Relaxed structures from a DFT study of these cases:
- Hf(NO3)4 adsorbed on amorphous HfO2 with 6.7 OH per nm²
- the reaction Hf(NO3)4 → Hf(NO3)3* + NO3* on amorphous HfO2 with 6.7 OH per nm²
- the reaction O-H* + Hf(NO3)4 → O-Hf(NO3)3* + HNO3 on amorphous HfO2 with 6.7 OH per nm²

They can include metastable forms and reference structures, such as a clean host or a free molecule. Learned potentials proposed many of the starting structures, and made any amorphous part.

A slab (H14Hf29N4O75), relaxed in r2SCAN+rVV10 with the first 49 atoms held:
122
Lattice="11.0452 0 0 -0.3012 10.8186 0 0 0 35" pbc="T T F"
H 3.936 6.808 6
O 4.147 7.473 6.655
H 0.503 1.544 7.021
H 2.618 3.776 7.005
O 1.034 0.885 7.479
O 1.971 3.436 7.627
H 6.892 8.544 7.691
O 1.544 9.102 7.869
O 9.528 8.735 8.066
Hf 3.057 7.979 8.209
H 4.377 10.627 8.22
O 2.018 6.307 8.3
O 4.565 9.685 8.311
O 6.901 8.257 8.61
Hf -0.088 9.996 8.559
O 10.165 4.413 8.75
Hf 2.333 1.742 8.914
O 4.261 1.958 8.916
Hf 1.026 4.792 8.981
H 6.879 6.044 8.958
O 9.872 0.572 9.287
O 6.962 5.309 9.578
O 7.571 2.533 9.751
Hf 8.725 8.243 9.782
O 1.72 0.124 9.932
Hf 5.617 9.168 10.042
O 1.548 3.061 10.13
Hf 8.717 4.309 10.109
O 3.958 7.954 10.117
Hf 5.618 2.347 10.356
O 9.403 6.454 10.389
O 10.53 9.066 10.431
O 5.564 0.263 10.567
Hf 8.797 1.012 10.78
O 7.66 9.826 10.836
O 0.983 5.385 10.872
O 5.046 4.194 10.951
O 6.887 7.56 10.973
O 9.74 2.813 11.216
Hf 6.206 5.764 11.69
O 1.466 8.172 11.661
Hf 0.733 10.249 11.7
Hf -0.152 6.857 11.828
Hf 0.517 3.438 11.92
O 7.726 4.499 11.956
O 4.279 2.079 12.061
O 6.846 1.814 12.203
Hf 3.387 7.977 12.179
O 5.192 9.052 12.168
O 9.966 0.159 12.232
O 0.985 1.482 12.33
O 4.182 6.117 12.335
O 2.797 10.162 12.538
Hf 5.203 0.302 12.649
O 10.293 5.046 12.59
Hf 4.026 3.99 12.777
O 9.396 8.104 12.807
Hf 7.374 8.732 12.779
O 2.08 3.888 13.165
O 6.775 6.874 13.48
Hf 7.476 3.098 13.62
O 5.778 4.276 13.616
O 6.673 10.447 13.607
O 0.454 9.89 13.711
O 0.392 6.862 13.914
Hf 10.746 1.06 13.952
O 10.938 3.156 14.189
O 8.826 1.703 14.255
O 3.014 8.122 14.254
O 4.367 0.212 14.497
Hf 10.231 5.142 14.572
Hf 10.149 8.596 14.744
Hf 2.229 10.087 14.736
O 8.274 4.72 14.773
H 5.808 4.888 14.853
O 7.922 8.717 14.909
O 3.22 5.273 14.965
O 1.522 1.242 15.055
O 6.5 1.884 15.077
Hf 1.808 3.292 15.129
O 3.866 2.933 15.187
Hf 7.938 0.153 15.345
Hf 7.456 6.647 15.349
O 9.656 10.503 15.285
Hf 1.9 6.826 15.369
O 9.475 6.825 15.615
O 0.765 5.024 15.8
O 5.879 5.338 15.81
O 0.979 8.615 15.861
Hf 4.847 1.369 16.044
Hf 4.151 4.699 16.649
O 5.918 10.595 16.635
H 6.157 8.642 16.704
O 3.017 10.74 16.675
O 6.372 7.716 16.933
O 8.547 1.457 17.107
O 2.435 3.52 17.204
O 2.986 6.44 17.16
H 2.422 10.762 17.43
O 5.206 2.93 17.499
O 8.34 10.162 17.51
H 6.16 3.058 17.593
H 6.19 10.464 17.555
H 1.759 3.971 17.723
O 7.893 5.792 17.799
N 8.92 0.518 17.917
H 3.056 6.946 17.977
O 10.012 5.995 18.334
N 8.895 6.379 18.411
O 5.076 5.459 18.519
Hf 6.346 7.045 18.88
O 9.477 0.75 18.955
H 5.341 4.668 19.008
O 8.518 7.39 19.103
O 4.343 7.981 19.146
O 6.052 9.274 19.18
N 4.769 9.194 19.27
O 4.057 10.133 19.433
O 7.005 5.481 20.37
O 6.337 7.402 21.051
N 6.794 6.24 21.393
O 6.992 5.913 22.515
